Relaxed structures from a DFT study of these cases:
- solid Ga(C4H10NO)(Me)2 (C4H10NO has SMILES CNCCC[O-]); molecular crystal, 2 formula units per primitive cell
- gaseous Ga(C4H10NO)(Me)2 (C4H10NO has SMILES CNCCC[O-]); 2 formula units per primitive cell

They can include metastable forms, forms that only their symmetry keeps from distorting, and reference structures, such as a clean host or a free molecule. Many lattices were held, and may come from another functional.

The crystal (12 C, 2 Ga, 32 H, 2 N and 2 O atoms), relaxed in rev-vdW-DF2 with the lattice free:
50
Lattice="0.0015 -7.1281 0.0069 -7.5645 0.0016 -0.0764 2.2425 0.0074 -8.0562" pbc="T T T"
C -0.076 -1.043 -7.985
C -3.219 -6.032 -7.687
H -0.141 -3.179 -7.693
H -1.1 -0.961 -7.578
H -5.17 -3.237 -7.542
H -2.867 -2.541 -7.526
O -4.568 -6.289 -7.313
C -3.178 -3.529 -7.136
H 0.616 -0.846 -7.146
H -2.53 -6.22 -6.832
H -0.026 -5.111 -6.769
N -4.589 -3.435 -6.682
H -2.542 -3.743 -6.258
H -4.528 -1.34 -6.248
Ga -5.205 -5.234 -5.858
C 0.382 -5.268 -5.76
C -4.774 -2.298 -5.754
H 0.01 -6.237 -5.39
H -5.822 -2.268 -5.416
H -0.02 -4.481 -5.101
H -4.127 -2.432 -4.874
H -0.678 -1.893 -4.808
C -4.062 -5.495 -4.25
H -3.114 -4.937 -4.316
H -3.812 -6.564 -4.146
C -1.263 -1.95 -3.875
H -2.07 -1.203 -3.944
H -1.734 -2.947 -3.832
H -4.574 -5.177 -3.326
H -1.175 -6.007 -3.249
H -5.303 -0.914 -3.01
H 0.517 -5.848 -2.699
H -5.325 -2.673 -2.742
C -0.532 -5.876 -2.366
C -5.703 -1.711 -2.362
Ga -0.116 -1.685 -2.269
H -0.778 -4.917 -1.873
H -2.772 -0.194 -1.876
N -0.725 -7.012 -1.44
H -2.787 -2.666 -1.295
H -5.3 -1.563 -1.35
C -2.137 -7.104 -0.99
H -5.937 -4.42 -0.983
O -0.75 -2.735 -0.81
H -0.146 -6.817 -0.578
H -2.45 -6.115 -0.604
H -4.22 -4.534 -0.553
H -5.18 -6.751 -0.432
C -2.1 -2.477 -0.439
C -5.243 -4.614 -0.145

A free molecule (6 C, 1 Ga, 16 H, 1 N and 1 O atoms), relaxed in rev-vdW-DF2:
25
pbc="F F F"
H -1.371 -0.948 2.025
H -1.772 -2.576 1.428
H 0.466 -2.754 0.345
H 0.573 -2.508 2.1
H 3.061 0.478 -0.56
H 1.913 1.682 0.099
H 1.874 1.286 -1.64
H 2.279 -1.124 1.06
H 1.024 -0.051 1.725
H -2.162 2.351 0.822
H -0.458 2.779 0.584
H -0.916 1.578 1.821
H -2.301 0.943 -2.748
H -0.933 -0.144 -3.055
H -0.666 1.618 -2.892
H 1.083 -0.894 -1.089
O -1.663 -1.151 -0.045
C -1.199 -1.66 1.183
C 0.293 -2.016 1.151
C 2.033 0.873 -0.635
C 1.22 -0.819 0.956
C -1.14 1.943 0.808
C -1.242 0.761 -2.51
N 1.026 -0.168 -0.366
Ga -1.021 0.519 -0.565
